Relaxed surfaces of TiScSrNaCu2S6 (P21)

Miller indices refer to the conventional cell with roughly a = 6.7 Å, b = 9.6 Å, c = 7.4 Å, beta = 106.1°. A slab's termination, or an adsorbate's site, needn't be the most stable one. Unless it was free, the lattice is the bulk crystal's, which may come from another functional.

A (10-1) slab (8 Cu, 4 Na, 24 S, 4 Sc, 4 Sr and 4 Ti atoms), relaxed in r2SCAN:
48
Lattice="8.5098 0 0 0 9.6081 0 0 0 26.1383" pbc="T T F"
Cu 0.246 7.173 8.098
S 6.559 7.089 8.246
Na 3.697 7.385 8.291
S 1.283 9.073 8.515
S 1.105 5.211 8.567
S 4.912 4.283 9.109
Sc 7.418 9.59 9.082
S 7.943 2.47 9.209
Ti 7.364 4.916 9.153
S 4.825 0.459 9.256
Sr 2.409 2.395 9.372
Cu 5.76 2.377 9.955
Cu 6.47 7.197 10.531
Sr 1.326 7.204 11.026
S 4.236 7.256 11.084
S 7.407 5.339 11.41
S 7.338 9.057 11.484
Ti 4.858 0.077 11.617
Sc 4.818 4.804 11.621
S 2.488 0.511 11.906
S 2.369 4.247 11.985
S 5.636 2.334 12.233
Na 8.507 2.505 12.178
Cu 3.41 2.381 12.762
Cu 3.95 7.185 13.376
S 1.725 7.139 13.905
Na 7.364 7.31 13.96
S 4.872 5.315 14.233
S 4.992 9.051 14.153
Sc 2.543 0 14.518
Ti 2.503 4.881 14.521
S 8.463 0.535 14.728
S 0.023 4.253 14.654
Sr 6.035 2.4 15.112
S 3.125 2.452 15.054
Cu 0.891 2.393 15.607
Cu 1.601 7.181 16.184
Sr 4.952 7.199 16.766
S 2.536 5.263 16.882
S 7.927 7.274 16.93
Ti 8.506 0.111 16.985
S 2.448 9.087 17.029
Sc 8.453 4.786 17.057
S 6.256 0.407 17.571
S 6.078 4.269 17.624
Na 3.664 2.581 17.848
S 0.802 2.285 17.893
Cu 7.115 2.369 18.04

A (10-1) slab (8 Cu, 4 Na, 24 S, 4 Sc, 4 Sr and 4 Ti atoms), relaxed in r2SCAN:
48
Lattice="8.5098 0 0 0 9.6081 0 0 0 26.0213" pbc="T T F"
Cu 2.694 7.259 8.145
S 0.493 7.303 8.197
S 3.7 5.343 8.32
Sr 6.008 7.321 8.321
S 3.554 9.213 8.493
S 7.374 0.467 9.024
Na 4.829 2.739 9.032
Sc 1.342 4.8 9.007
Ti 1.316 9.468 9.105
S 1.848 2.315 9.156
S 7.267 4.382 9.153
Cu 8.126 2.429 9.879
Cu 0.324 7.184 10.479
Na 3.692 6.988 11.032
S 6.596 7.14 11.094
S 1.247 5.316 11.416
S 1.311 9.036 11.371
Sc 7.202 9.594 11.549
Ti 7.216 4.66 11.557
S 4.862 4.282 11.844
S 4.773 0.479 12.027
Sr 2.444 2.359 12.092
S 7.998 2.437 12.174
Cu 5.789 2.401 12.59
Cu 6.401 7.205 13.431
S 4.192 7.241 13.848
Sr 1.236 7.163 13.929
S 7.417 5.283 13.994
S 7.328 9.086 14.177
Sc 4.989 4.79 14.472
Ti 4.974 9.464 14.464
S 2.433 0.512 14.606
S 2.369 4.232 14.65
S 5.594 2.336 14.928
Na 8.499 2.184 14.99
Cu 3.357 2.38 15.542
Cu 4.064 7.233 16.142
Ti 2.364 4.664 16.916
S 1.832 7.119 16.865
S 4.924 9.186 16.868
S 4.816 5.271 16.997
Na 7.361 7.543 16.99
Sc 2.339 9.604 17.014
S 0.126 4.409 17.529
S 8.491 0.539 17.702
Sr 6.182 2.517 17.7
S 3.187 2.498 17.825
Cu 0.986 2.455 17.877

A (120) slab (12 Cu, 6 Na, 36 S, 6 Sc, 6 Sr and 6 Ti atoms), relaxed in r2SCAN with the first 28 atoms held:
72
Lattice="7.4009 0 0 3.6959 16.0823 0 0 0 27.4801" pbc="T T F"
Cu 1.835 6.91 11.583
Cu 5.564 6.957 11.552
Cu 3.709 14.34 12.039
Cu 7.381 14.297 12.075
S 3.727 5.813 12.328
S 5.623 9.064 12.318
S 9.193 9.053 12.322
S 7.369 5.884 12.414
S 3.606 1.635 13.168
S 7.476 1.643 13.166
Sc 5.56 0.008 13.721
Sr 1.844 4.059 13.737
Sc 3.689 8.021 13.742
Ti 7.344 8.03 13.713
Ti 5.601 16.059 13.722
Na 5.554 4.076 13.79
Sr 9.253 12.048 13.776
Na 5.543 12.094 13.807
S 3.752 14.434 14.304
S 7.322 14.427 14.314
S 1.773 7.021 15.15
S 5.643 7.025 15.143
S 7.37 10.196 15.054
S 3.728 10.258 15.146
Cu 7.388 1.739 15.436
Cu 3.716 1.786 15.405
Cu 5.533 9.126 15.928
Cu 9.262 9.169 15.892
Cu 7.391 12.135 7.931
Cu 3.672 12.156 7.965
S 5.536 11.008 8.261
S 9.228 11.06 8.44
S 3.626 14.294 8.525
S 7.463 14.256 8.491
S 1.976 6.747 9.306
S 5.42 6.772 9.293
Ti 9.202 13.203 9.631
S 5.467 3.528 9.905
Sr 3.718 9.428 9.902
Sc 5.551 13.148 9.857
Sc 7.39 5.223 9.97
S 1.916 3.529 10.085
Ti 3.708 5.234 10.078
Na 7.375 9.698 10.053
Sr 7.389 1.156 10.152
Na 3.714 1.33 10.404
S 9.215 15.381 11.238
S 7.495 12.195 11.323
S 5.58 15.421 11.311
S 3.665 12.163 11.354
S 3.756 3.911 16.139
S 7.365 3.907 16.13
S 1.885 0.655 16.151
S 5.512 0.7 16.235
Na 7.389 14.727 17.055
S 9.333 12.538 17.333
Ti 3.708 10.809 17.403
Sr 3.689 14.969 17.366
Na 3.668 6.476 17.498
Sc 7.382 10.872 17.482
Sc 1.85 2.913 17.617
Sr 7.427 6.625 17.589
S 5.425 12.532 17.583
Ti 5.5 2.843 17.829
S 5.46 9.279 18.182
S 9.325 9.322 18.169
S 3.763 1.802 18.978
S 7.315 1.764 18.956
S 5.522 4.995 19.017
S 1.83 5.049 19.239
Cu 3.69 3.923 19.536
Cu 7.363 3.903 19.511

A (101) slab (12 Cu, 6 Na, 36 S, 6 Sc, 6 Sr and 6 Ti atoms), relaxed in r2SCAN:
72
Lattice="9.6081 0 0 0 11.2749 0 0 0 27.4855" pbc="T T F"
S 7.293 4.096 7.744
Na 2.342 0.203 8.124
S 0.51 2.356 8.08
S 4.354 2.137 8.203
Cu 7.251 6.232 8.243
S 9.263 6.994 8.594
Sc 4.842 4.676 8.711
Ti 9.452 4.603 8.75
S 5.328 7.155 8.758
S 2.354 5.156 9.015
Cu 2.436 2.879 9.128
Sr 7.322 9.395 9.122
S 7.149 1.011 9.778
Cu 7.201 3.321 9.878
Sr 2.391 7.885 9.93
S 0.554 10.3 10.089
S 4.293 10.375 10.17
Sc 0.005 1.502 10.446
Ti 4.787 1.55 10.415
S 5.335 3.907 11.016
S 9.055 4.067 10.959
Na 7.011 6.415 11.233
Cu 2.394 11.055 11.245
S 2.463 2.073 11.267
Cu 7.223 0.212 11.935
Na 2.293 4.855 11.991
S 7.273 9.196 11.958
S 0.51 7.398 12.315
S 4.277 7.21 12.41
Sc 4.809 9.819 12.704
Ti 9.554 9.749 12.812
S 9.122 0.882 12.966
S 5.345 0.991 12.982
Sr 7.246 3.338 13.323
Cu 2.401 7.965 13.369
S 2.342 10.274 13.4
S 7.146 6.205 14.086
Cu 7.205 8.514 14.117
Sr 2.442 1.866 14.162
S 0.541 4.213 14.504
S 4.318 4.322 14.519
Ti 4.75 6.73 14.674
Sc 0.005 6.66 14.782
S 9.081 9.269 15.075
S 5.314 9.08 15.171
Na 7.097 0.349 15.494
S 2.469 7.283 15.527
Cu 2.419 4.992 15.55
S 7.267 3.131 16.218
Cu 7.198 5.424 16.241
Na 2.207 10.064 16.252
S 4.251 1.137 16.527
S 0.531 1.297 16.47
Sc 4.809 3.702 17.039
Ti 9.591 3.654 17.071
S 9.097 6.104 17.315
S 5.358 6.178 17.396
Cu 2.397 1.882 17.607
Sr 7.195 8.594 17.555
S 2.345 4.193 17.707
Cu 7.24 2.325 18.358
Sr 2.518 7.084 18.363
S 7.159 0.048 18.47
Ti 4.648 0.601 18.735
S 0.524 9.324 18.727
Sc 0.038 0.528 18.774
S 4.459 9.485 18.891
Cu 2.447 10.247 19.242
S 9.158 3.066 19.282
S 5.314 2.848 19.405
Na 7.147 5.001 19.362
S 2.489 1.108 19.741

A (12-1) slab (12 Cu, 6 Na, 36 S, 6 Sc, 6 Sr and 6 Ti atoms), relaxed in r2SCAN with the first 29 atoms held:
72
Lattice="8.5098 0 0 1.149 14.7688 0 0 0 27.4376" pbc="T T F"
Na 1.17 6.411 11.512
S 1.101 3.232 11.659
Cu 4.532 6.001 11.764
Cu 1.446 13.023 12.074
S 3.632 0.915 12.265
S 7.718 12.552 12.401
Na 4.809 12.712 12.441
S 3.536 7.828 12.665
Ti 1.249 1.074 12.788
Sc 6.044 8.429 12.837
S 8.558 9.086 12.97
S 4.313 4.308 13.284
Sr 7.245 4.251 13.293
S 7.301 1.205 13.4
Cu 2.093 3.918 13.552
Cu 7.565 10.851 13.939
S 2.443 13.633 14.018
Sr 2.414 10.544 14.228
S 5.346 10.526 14.283
S 1.198 5.781 14.422
Sc 8.444 13.711 14.638
Ti 3.581 6.274 14.66
S 6.038 6.858 14.883
S 1.941 2.137 14.997
Na 4.85 2.152 15.161
S 5.93 13.741 15.308
Cu 8.212 1.742 15.412
Cu 5.127 8.764 15.723
S 8.461 11.425 15.914
S 3.193 10.731 7.623
S 5.926 6.902 7.924
Na 5.901 11.284 8.093
Cu 1.164 10.207 8.336
S 8.49 11.968 9.007
Sc 2.582 12.491 9.271
S 4.893 13.488 9.261
Ti 5.649 5.337 9.477
Sr 3.632 8.579 9.546
Cu 6.97 7.963 9.641
S 0.686 8.423 9.558
S 5.794 3.038 9.841
S 3.381 5.464 9.875
Cu 2.644 0.068 10.542
Sr 6.093 0.02 10.572
S 1.634 14.752 10.578
S 6.09 9.852 10.65
Ti 8.461 10.321 10.774
Sc 3.593 3.221 11.156
S 6.75 6.311 11.314
S 2.405 11.055 11.293
Na 8.53 8.154 15.898
S 2.914 8.356 16.124
S 7.174 3.646 16.199
Ti 6.065 11.468 16.265
Sc 1.248 4.278 16.607
S 3.73 4.932 16.632
S 7.985 0.125 17.036
Cu 6.962 14.72 16.959
Sr 3.556 14.755 16.984
S 6.373 9.38 17.53
S 4.072 11.83 17.525
Cu 2.777 6.683 17.802
Sr 6.148 6.182 17.975
S 0.548 6.27 17.996
S 4.849 1.524 18.088
Ti 7.091 2.276 18.073
Sc 4.007 9.368 18.177
S 1.149 2.598 18.535
Cu 8.547 4.443 19.145
Na 3.681 3.702 19.396
S 3.985 7.432 19.56
S 6.553 3.784 19.778

A (10-1) slab (12 Cu, 6 Na, 36 S, 6 Sc, 6 Sr and 6 Ti atoms), relaxed in r2SCAN with the first 30 atoms held:
72
Lattice="8.5098 0 0 0 9.6081 0 0 0 31.7464" pbc="T T F"
S 5.621 2.341 12.261
Na 0.021 2.475 12.356
Cu 3.383 2.399 12.83
Cu 3.978 7.203 13.308
Na 7.34 7.279 13.783
S 1.74 7.145 13.878
S 4.974 9.076 14.109
S 4.889 5.325 14.209
Ti 2.432 4.776 14.508
Sc 2.465 9.598 14.453
S 0.049 4.275 14.727
S 8.461 0.518 14.866
S 3.164 2.452 15.105
Sr 6.096 2.422 15.155
Cu 0.944 2.402 15.576
Cu 1.587 7.206 16.171
Sr 4.945 7.226 16.592
S 7.877 7.256 16.641
S 2.58 5.322 16.88
S 2.483 9.079 17.019
Ti 0.1 9.58 17.239
Sc 0.066 4.794 17.294
S 6.152 0.521 17.537
S 6.067 4.272 17.637
S 0.792 2.341 17.869
Na 3.701 2.475 17.964
Cu 7.063 2.399 18.438
Cu 7.658 7.203 18.916
Na 2.511 7.279 19.391
S 5.42 7.145 19.486
Cu 0.242 7.187 8.095
S 6.556 7.1 8.243
Na 3.696 7.436 8.261
S 1.272 9.097 8.501
S 1.101 5.224 8.573
Sc 7.406 0.005 9.071
S 4.915 4.294 9.123
S 7.938 2.485 9.239
Ti 7.36 4.92 9.163
S 4.821 0.48 9.257
Sr 2.396 2.409 9.38
Cu 5.753 2.39 9.979
Cu 6.473 7.215 10.526
Sr 1.331 7.233 11.006
S 4.235 7.262 11.043
S 7.412 5.359 11.419
S 7.336 9.081 11.476
Ti 4.868 0.075 11.627
Sc 4.827 4.811 11.643
S 2.474 0.545 11.9
S 2.36 4.249 12.007
S 0.172 9.053 19.739
S 0.058 5.349 19.846
Sc 6.215 0.007 20.103
Ti 6.173 4.879 20.12
S 3.63 0.555 20.328
S 3.705 4.277 20.271
Sr 1.2 2.428 20.741
S 6.807 2.458 20.703
Cu 4.569 2.411 21.22
Cu 5.288 7.194 21.768
Sr 0.136 7.213 22.366
S 6.22 5.284 22.49
S 3.103 7.289 22.508
Ti 3.682 0.116 22.584
S 6.126 9.098 22.623
Sc 3.635 4.809 22.676
S 1.43 0.42 23.174
S 1.259 4.293 23.245
S 4.485 2.295 23.503
Na 7.345 2.631 23.486
Cu 2.29 2.383 23.651
